Relaxed structures: amorphous As22Ge15Se39Te24

A learned potential made each cell by melting and quenching, and DFT then relaxed it at 0 K.

A cell of the glass, with its volume free (As22Ge15Se39Te24), relaxed in r2SCAN+rVV10:
100
Lattice="14.6227 0 0 0 14.6227 0 0 0 14.6227" pbc="T T T"
Ge 12.201 4.714 0.501
Se 4.276 8.145 0.463
As 1.188 4.099 0.614
Te 14.33 13.087 0.603
Te 12.683 2.148 0.826
Te 14.38 10.292 0.754
Te 10.468 12.53 0.821
Te 6.925 0.491 0.879
Se 9.45 1.137 0.955
As 6.047 11.737 1.041
Ge 10.015 6.826 1.071
Te 4.689 3.995 1.461
As 5.945 9.352 1.744
As 2.038 13.525 1.713
As 10.775 10.103 1.812
Se 1.607 1.241 2.014
Se 12.09 6.41 2.176
As 1.179 5.953 2.331
Te 1.914 9.879 2.411
Se 8.161 6.736 2.525
As 8.594 10.668 2.925
Se 11.686 13.085 3.02
Ge 9.482 1.339 3.339
Te 3.627 5.798 3.269
Se 8.695 3.549 3.842
Se 14.585 4.571 3.975
Te 4.774 9.989 4.017
Te 11.916 1.804 4.1
Ge 8.385 8.513 4.143
As 2.319 1.56 4.293
Se 5.805 2.294 4.302
Ge 9.737 12.424 4.286
Te 4.52 0.101 4.388
Se 8.246 14.281 4.547
As 10.859 4.185 4.687
Se 13.357 8.394 4.726
Ge 0.91 9.308 4.767
Te 6.099 7.887 5.254
Te 0.545 14.55 5.422
Ge 14.496 6.408 5.486
As 2.219 12.634 5.609
Se 2.036 7.432 5.737
Se 10.039 7.833 5.688
Se 10.9 11.844 6.249
Se 0.666 11.028 6.432
Se 6.99 11.874 6.392
Ge 5.853 2.785 6.642
Se 10.505 3.897 7.083
Se 6.975 4.817 7.099
Se 3.573 2.639 7.428
As 12.857 3.58 7.377
Ge 8.914 11.202 7.437
Se 13.702 5.838 7.634
As 9.086 8.729 7.711
Se 6.784 0.973 7.916
Se 10.72 0.531 7.959
Te 3.651 12.825 7.961
Te 4.708 9.016 8.089
Ge 4.531 0.748 8.488
Se 11.301 8.845 8.609
Se 13.161 12.392 8.618
Te 3.787 6.471 8.658
Se 0.586 0.974 9.192
As 5.919 5.057 9.313
Ge 11.139 13.372 9.481
Se 12.759 3.395 9.794
Se 0.26 9.129 9.8
Se 9.29 11.932 9.765
Ge 1.966 13.792 9.873
Ge 10.99 1.783 9.971
Se 9.4 6.104 10
As 7.177 7.013 10.178
As 3.498 10.204 10.226
Te 5.977 11.073 10.475
Ge 14.057 11.255 10.464
Te 1.814 4.653 10.737
As 10.427 8.198 10.747
Te 8.915 3.068 10.878
Ge 1.609 2.197 11.003
Te 3.906 0.562 11.09
Se 7.562 0.953 11.51
Se 11.515 14.613 11.476
Te 12.374 6.686 11.632
Se 1.099 12.501 11.644
Se 3.162 8.469 11.848
As 14.107 8.561 12.093
Se 12.579 10.485 12.156
As 6.155 12.718 12.548
Te 6.455 6.349 12.634
As 13.412 2.742 12.93
As 5.264 8.709 12.959
Se 0.803 1.45 13.125
Te 6.385 2.182 13.438
As 14.146 5.058 13.634
Te 3.282 4.775 13.789
Se 7.631 11.293 13.866
As 4.251 11.877 13.92
Se 9.986 4.982 14.22
Se 10.025 8.874 14.494
Se 3.575 14.123 14.542

A cell of the glass, with its volume free (As22Ge15Se39Te24), relaxed in r2SCAN+rVV10:
100
Lattice="14.4957 0 0 0 14.4957 0 0 0 14.4957" pbc="T T T"
Te 13.928 2.877 0.003
Ge 12.755 8.276 0.085
Te 0.036 0.224 0.229
Se 3.47 1.945 0.212
Ge 1.934 3.728 0.199
As 9.664 13.478 0.269
Ge 5.212 6.342 0.813
Te 13.997 10.303 1.108
Te 10.842 1.02 1.398
Se 3.531 11.698 1.387
Se 5.976 14.309 1.508
Te 9.015 3.157 1.621
Ge 3.185 9.3 1.586
Se 12.151 6.588 1.686
Se 2.387 5.115 2.127
As 5.804 12.008 2.233
Se 5.105 8.208 2.449
As 5.647 3.174 2.521
Se 6.855 5.262 2.533
Te 2.792 1.302 2.623
As 13.643 14.33 2.72
Te 9.567 13.32 2.881
Te 1.023 8.819 2.987
Te 9.069 8.262 3.3
As 14.286 2.138 3.545
Se 11.646 7.774 3.64
As 3.485 3.626 3.693
Te 1.064 12.812 3.702
Se 11.973 2.759 4.268
Te 8.092 10.651 4.276
Te 6.819 1.802 4.444
Se 5.416 12.893 4.429
Se 12.023 11.361 4.837
Te 4.094 10.573 5.046
Te 2.964 7.706 5.238
As 12.277 13.687 5.341
As 9.358 5.33 5.448
Se 14.303 5.618 5.518
As 0.883 1.372 5.666
Ge 7.415 3.796 5.989
As 6.299 7.307 5.968
As 0.172 13.532 6.035
Se 5.371 5.065 6.137
Ge 12.72 3.943 6.164
Se 9.129 14.266 6.544
Se 7.863 10.715 6.837
Se 11.896 8.381 6.852
As 12.901 10.571 6.934
Se 8.478 6.944 6.962
Te 1.414 8.851 7.195
Ge 5.525 10.261 7.243
Se 10.828 4.787 7.312
Ge 13.938 7.169 7.297
Te 3.983 2.033 7.424
Se 5.483 14.435 7.484
Te 13.949 2.271 7.736
As 11.225 13.903 7.733
Ge 7.658 0.714 8.148
Se 5.396 8.04 8.069
Se 7.813 3.067 8.271
Se 11.127 11.579 8.342
As 5.03 3.855 9.028
Se 2.694 4.743 9.128
Se 13.849 5.912 9.35
Te 4.685 11.7 9.289
Te 0.631 12.824 9.479
Te 11.481 2.397 9.899
Se 12.091 9.236 10.138
As 2.428 0.135 10.157
Se 3.37 9.689 10.336
As 8.291 6.235 10.432
Ge 10.171 13.478 10.401
Te 7.686 0.031 10.65
Se 8.429 8.621 10.725
As 10.618 5.384 10.9
Ge 12.462 7.044 10.976
Ge 2.648 3.468 11.129
Se 4.873 2.617 11.185
Se 1.024 1.731 11.317
Te 12.199 0.332 11.525
As 0.391 11.161 11.453
Se 5.187 6.847 11.576
Se 9.332 11.63 11.754
Se 3.551 13.493 11.944
Te 8.997 2.635 12.066
Ge 11.312 10.384 12.081
Ge 6.626 8.593 12.284
As 7.069 5.53 12.515
Ge 3.554 10.225 12.654
Se 2.362 5.106 12.809
Se 12.955 11.975 12.762
Se 13.886 6.966 12.907
Se 5.869 10.69 13.073
As 2.002 12.091 13.148
Te 10.345 4.76 13.417
Se 10.619 8.88 13.757
Se 2.765 8.363 13.911
As 7.381 14.403 14.081
As 7.359 2.384 14.196
Se 7.496 7.294 14.15

A cell of the glass, with its volume free (As22Ge15Se39Te24), relaxed in r2SCAN+rVV10:
100
Lattice="14.6512 0 0 0 14.6512 0 0 0 14.6512" pbc="T T T"
Ge 2.043 2.136 0.122
Se 14.332 2.428 0.321
Te 10.567 1.294 0.479
Se 5.175 7.496 0.856
Se 9.369 5.238 0.973
Te 8.295 8.929 0.975
Se 2.051 9.32 1.041
Te 11.015 9.337 1.205
Te 6.327 2.549 1.332
As 12.588 5.623 1.333
Ge 8.895 2.965 1.522
Se 12.768 13.558 1.748
Se 5.215 11.403 1.79
Se 1.926 13.361 1.938
Te 0.572 6.039 2.005
Ge 4.187 9.276 2.11
Te 2.986 0.982 2.291
As 13.97 3.707 2.306
As 11.205 0.339 2.886
Se 9.546 13.22 3.147
Te 3.563 5 3.275
Ge 14.589 13.446 3.287
Te 8.01 10.205 3.502
As 6.561 3.619 3.742
As 10.626 10.06 3.747
As 6.118 14.304 3.697
Se 8.991 2.866 3.875
Te 10.987 7.472 4.063
Se 0.021 11.236 4.191
Se 4.188 9.105 4.455
Se 0.235 0.665 4.737
Ge 3.539 6.831 4.991
Se 4.661 12.915 5.002
As 8.32 14.202 4.986
Te 5.34 1.731 5.085
Se 11.637 2.229 5.946
Se 1.42 7.355 5.998
Te 2.233 3.29 6.175
Ge 13.739 11.621 6.326
Se 11.911 13.167 6.26
Se 7.898 12.221 6.356
Ge 13.223 0.493 6.452
Se 5.095 6.088 6.637
Se 10.201 7.315 6.586
As 10.59 9.638 6.737
Te 8.384 3.908 6.908
Se 12.983 9.532 7.147
As 5.857 13.331 7.068
Ge 1.196 5.389 7.289
Se 6.499 9.301 7.307
Se 13.506 4.975 7.409
Se 0.775 12.384 7.791
Ge 10.334 2.536 7.926
As 4.738 7.882 8.172
Se 3.626 0.641 8.444
Ge 1.736 2.119 8.466
Te 9.412 0.211 8.573
Te 4.632 11.629 8.65
Te 6.416 3.162 8.707
Te 13.964 1.113 8.876
Se 9.941 10.154 9.021
Ge 7.883 9.048 9.211
Se 2.173 5.787 9.421
Se 8.121 6.711 9.469
As 13.807 11.972 9.632
Ge 13.057 4.71 9.72
As 7.265 0.948 9.776
Se 10.952 3.633 9.994
As 5.822 6.464 9.959
As 3.259 13.484 9.99
Te 13.091 7.214 10.27
Te 0.742 10.089 10.435
As 2.079 3.632 10.463
Se 14.443 3.435 11.222
Se 6.98 9.89 11.268
As 14.378 13.704 11.465
As 5.188 13.673 11.597
Se 12.093 14.503 11.724
Te 11.513 10.688 11.875
As 5.932 7.855 12.028
Se 3.542 8.273 12.057
Te 7.994 1.787 12.291
Se 8.885 13.143 12.334
Te 7.197 4.417 12.42
Te 4.79 1.446 12.562
Ge 13.986 10.348 12.586
Se 2.155 0.993 12.709
Ge 12.468 7.127 12.778
Te 9.867 7.603 12.866
Se 3.974 12.288 13.115
As 9.647 4.968 13.248
As 11.132 12.907 13.26
Se 0.055 12.392 13.519
Se 12.879 4.967 13.691
As 1.545 5.698 14.145
Se 13.996 8.479 14.067
As 5.891 11.13 14.12
Ge 3.099 7.653 14.325
Se 3.331 4.178 14.562
Te 7.611 13.113 14.556

A cell of the glass, with its volume free (As22Ge15Se39Te24), relaxed in r2SCAN+rVV10:
100
Lattice="14.6023 0 0 0 14.6023 0 0 0 14.6023" pbc="T T T"
Se 9.576 9.992 0.132
Te 7.315 13.401 0.151
Se 1.601 1.364 0.532
Te 6.055 2.873 0.57
Te 14.006 11.381 0.881
As 3.192 10.854 1.291
Se 5.451 10.002 1.379
Te 9.279 5.714 1.588
Se 3.463 13.193 1.846
As 13.387 6.205 2.092
Se 11.585 7.836 2.059
Se 11.607 14.52 2.203
Te 10.174 3.224 2.283
Ge 7.8 2.163 2.385
Ge 7.868 14.271 2.547
Ge 5.343 4.32 2.627
As 13.286 9.508 2.618
Se 2.168 7.868 2.7
Se 5.808 6.656 2.859
Te 2.769 3.998 2.972
Te 9.982 12.938 3.37
Se 3.268 1.555 3.544
As 2.386 10.132 3.55
Se 13.575 3.063 3.728
As 0.003 7.685 3.715
Te 8.466 9.032 3.733
As 7.957 6.38 3.971
Ge 12.755 0.846 4.106
Se 6.124 13.667 4.112
Se 0.148 14.172 4.1
Se 6.752 3.293 4.242
Se 12.656 11.05 4.181
Te 4.748 10.038 4.655
As 1.521 1.3 5.205
Se 11.621 6.02 5.335
Ge 12.927 4.079 5.792
Se 11.15 0.747 5.885
As 4.301 5.569 5.949
As 7.44 14.012 6.123
Ge 9.099 9.569 6.181
Se 2.821 14.276 6.475
Te 4.195 8.13 6.639
As 11.032 11.145 6.589
Te 1.072 12.366 6.629
Te 6.704 5.994 6.83
Se 6.64 1.545 7.02
Te 1.414 8.72 7.033
Te 0.284 5.146 7.076
As 5.747 12.624 7.35
As 11.941 2.441 7.357
Ge 11.644 7.276 7.426
Se 9.297 7.6 7.519
Se 14.074 1.356 7.701
Te 7.161 10.426 7.813
As 2.75 10.804 7.904
Te 3.229 2.614 7.951
Te 12.667 9.622 7.994
As 3.265 5.214 8.188
Te 9.71 12.233 8.635
As 0.732 3.123 8.758
Ge 7.136 0.913 9.248
Se 12.23 5.993 9.365
Te 12.344 12.993 9.414
Se 6.052 13.428 9.609
Se 9.46 1.198 9.748
As 5.071 5.529 9.857
Se 5.104 7.948 9.896
Se 8.502 5.245 10.329
Se 2.319 10.815 10.326
Te 0.914 14.14 10.594
Se 9.59 8.818 10.708
Te 1.29 6.757 10.791
Se 6.289 2.412 10.9
Se 12.518 2.619 10.892
Ge 10.427 6.562 10.885
Ge 3.085 8.638 10.962
Ge 8.614 2.986 11.102
As 2.906 1.082 11.52
Te 3.246 5.075 11.752
Se 12.579 9.766 11.941
As 12.091 12.144 11.904
Ge 14.088 1.125 12.018
Se 9.667 12.378 11.995
Se 6.664 10.732 12.201
Ge 8.442 9.227 12.77
As 13.346 5.44 12.926
Te 0.17 10.487 13.03
As 1.313 2.428 13.057
Ge 11.602 2.41 13.086
Se 11.129 6.414 13.131
Se 4.099 14.36 13.061
Se 3.3 8.768 13.33
Se 9.291 2.81 13.381
Se 12.449 0.229 13.543
Se 7.086 7.432 13.596
Ge 5.563 9.263 13.722
As 9.741 12.38 14.415
As 2.23 13.735 14.446
Se 12.98 3.697 14.534
Te 0.2 6.849 14.586

A cell of the glass, with its volume free (As22Ge15Se39Te24), relaxed in r2SCAN+rVV10:
100
Lattice="14.5948 0 0 0 14.5948 0 0 0 14.5948" pbc="T T T"
Ge 12.382 12.428 0.077
As 13.262 7.134 0.226
Te 8.689 3.996 0.278
Se 2.224 9.212 0.357
Ge 0.187 0.515 0.612
Te 12.411 1.546 0.878
Se 12.276 10.186 0.871
As 3.452 12.887 0.934
As 6.818 0.12 1.005
Ge 4.143 8.08 1.167
Se 0.194 4.302 1.934
Se 9.046 8.162 1.972
Te 11.48 13.835 2.062
Se 5.507 9.741 2.206
As 2.135 2.876 2.399
Se 5.217 13.542 2.357
Te 10.36 3.909 2.54
Se 3.603 6.254 2.575
Se 1.314 0.582 2.706
As 5.938 5.661 2.749
Ge 6.939 7.965 3.117
Te 0.12 11.008 3.591
Ge 9.786 9.044 4.048
Se 10.441 11.374 4.01
As 6.882 1.929 4.052
Se 8.888 5.255 4.114
Ge 0.036 4.853 4.261
As 3.87 11.081 4.404
Se 11.903 8.156 4.641
Se 0.523 7.132 4.778
Se 8.807 0.784 4.879
Ge 12.489 10.472 4.914
Te 2.087 3.44 5.014
Se 5.524 5.245 5.094
As 13.598 1.898 5.245
Se 12.572 4.129 5.242
Te 3.965 8.651 5.231
Se 5.01 1.298 5.519
As 7.437 3.868 5.527
Te 7.682 8.65 5.528
Se 5.929 11.837 5.513
Te 1.603 12.176 5.7
Te 12.038 14.483 5.711
Ge 5.542 13.859 6.652
As 1.295 6.535 6.962
As 8.509 1.277 7.252
As 0.494 10.284 7.385
Te 12.509 11.278 7.352
Ge 2.625 8.625 7.468
As 14.344 2.39 7.556
Se 10.129 6.394 7.816
Ge 10.873 0.693 7.891
Se 4.482 3.945 7.884
Te 9.294 10.452 7.993
Se 3.669 13.251 8.044
Se 7.544 13.776 7.981
As 2.565 0.813 8.078
Se 13.976 7.449 8.212
Se 0.276 0.147 8.315
Te 7.905 5.525 8.748
Te 12.076 2.79 8.801
Te 6.629 10.448 9.045
Se 4.132 7.634 9.151
Te 10.474 8.392 9.33
Te 5.37 2.131 9.436
Se 1.095 11.323 9.474
Ge 3.61 5.38 9.588
Se 10.609 13.637 9.594
Se 1.358 4.654 10.065
Se 3.064 1.552 10.324
Ge 0.035 6.595 10.347
As 9.403 2.459 10.581
Te 13.52 11.32 10.843
Se 12.456 5.915 11.032
As 12.573 13.794 11.036
Te 8.855 4.947 11.242
Te 6.774 9.003 11.4
Se 4.913 4.835 11.506
Se 0.918 8.39 11.636
Se 7.372 14.04 11.648
Se 3.518 13.351 12.079
As 7.549 1.82 12.165
As 9.014 10.117 12.243
Se 11.052 2.026 12.271
As 3.897 6.729 12.546
Se 11.082 12.749 12.693
Se 9.998 8.113 13.207
Te 12.754 5.003 13.39
As 12.274 8.935 13.376
As 4.628 11.825 13.595
Se 1.484 1.772 13.668
Ge 6.773 13.076 13.744
Se 2.249 5.502 13.812
As 9.333 1.624 13.949
Ge 0.932 7.463 13.862
Ge 3.332 0.221 13.957
Te 5.943 7.019 14.182
Se 0.052 12.965 14.192
Te 5.222 1.906 14.553
Te 8.485 11.283 14.568

A cell of the glass, with its volume free (As22Ge15Se39Te24), relaxed in r2SCAN+rVV10:
100
Lattice="14.5278 0 0 0 14.5278 0 0 0 14.5278" pbc="T T T"
Se 0.184 7.329 0.092
Ge 7.514 10.164 0.137
Se 3.346 1.551 0.469
Se 9.202 5.604 0.63
Te 6.935 4.56 0.726
Se 6.166 12.059 0.727
Ge 1.481 0.176 1.002
Ge 13.26 2.359 1.538
Se 2.147 12.485 1.509
Se 11.326 1.009 1.632
Te 7.579 1.952 1.604
Se 3.655 8.256 1.631
As 1.305 8.908 1.574
Se 2.178 4.468 1.686
As 12.232 9.499 1.708
Ge 0.325 5.889 1.994
Se 7.709 8.748 2.046
Se 10.779 11.4 2.21
Te 12.534 4.752 2.352
Ge 10.033 2.917 2.502
Se 0.414 1.22 2.847
As 5.37 11.137 2.804
As 3.779 13.025 3.235
Se 8.526 13.741 3.217
Ge 9.484 9.73 3.336
Se 0.709 7.613 3.599
Se 11.274 8.188 3.615
Ge 2.704 4.256 4.009
As 7.697 1.264 4.265
Ge 7.013 12.261 4.323
Te 8.335 6.121 4.391
Te 3.825 1.969 4.511
As 6.479 4.273 4.626
Te 4.567 6.042 4.565
As 2.42 11.504 4.694
Se 9.722 2.25 4.914
Se 0.577 4.26 5.166
Te 8.522 10.535 5.599
Se 1.637 13.348 5.998
Se 5.961 13.656 5.974
Te 13.297 0.845 6.111
Se 4.006 10.283 6.059
Te 11.658 4.803 6.237
Se 14.518 9.867 6.226
As 0.898 2.428 6.697
As 12.502 7.207 6.681
As 14.019 12.4 6.715
As 9.194 5.576 6.832
Te 4.024 2.923 7.115
As 6.383 4.163 7.134
Se 2.409 6.983 7.1
Ge 5.102 11.939 7.372
Se 7.73 2.174 7.542
Te 10.127 7.945 7.539
Te 10.522 13.418 7.529
Te 6.424 8.163 7.689
Ge 0.975 8.676 7.978
Te 11.791 1.177 8.387
Te 14.449 3.575 8.839
Te 6.898 10.679 8.795
Se 3.836 13.293 8.869
As 3.127 5.832 9.062
Se 14.153 12.523 9.116
As 6.135 1.37 9.168
Te 13.628 7.248 9.2
As 12.646 10.673 9.362
Se 10.165 4.214 9.505
Se 2.285 9.92 9.506
As 10.38 11.673 9.733
Se 7.675 14.122 9.795
Te 5.274 7.052 9.976
Te 0.656 1.32 10.215
Se 6.217 3.37 10.622
As 10.59 6.328 10.725
As 4.453 12.158 10.899
Te 3.088 2.537 10.952
Ge 8.431 4.013 11.129
Te 1.366 6.375 11.189
Se 9.546 9.537 11.287
Ge 1.103 9.105 11.376
Se 10.651 13.375 11.429
As 13.133 9.516 11.585
Se 8.391 6.327 11.692
As 6.666 13.115 11.722
Se 2.771 13.247 12.226
Se 11.984 5.432 12.533
Ge 3.8 0.772 12.773
Se 9.29 2.53 12.767
Te 3.669 5.993 12.837
Se 6.122 0.466 13.054
Se 6.259 8.754 13.14
Se 2.319 9.973 13.234
Ge 9.775 10.296 13.473
Te 13.464 11.359 13.469
Te 14.054 2.578 13.594
As 11.061 12.444 13.574
Se 14.478 0.063 13.699
Ge 4.026 8.377 13.832
As 10.743 3.987 13.993
Se 11.03 8.488 14.413
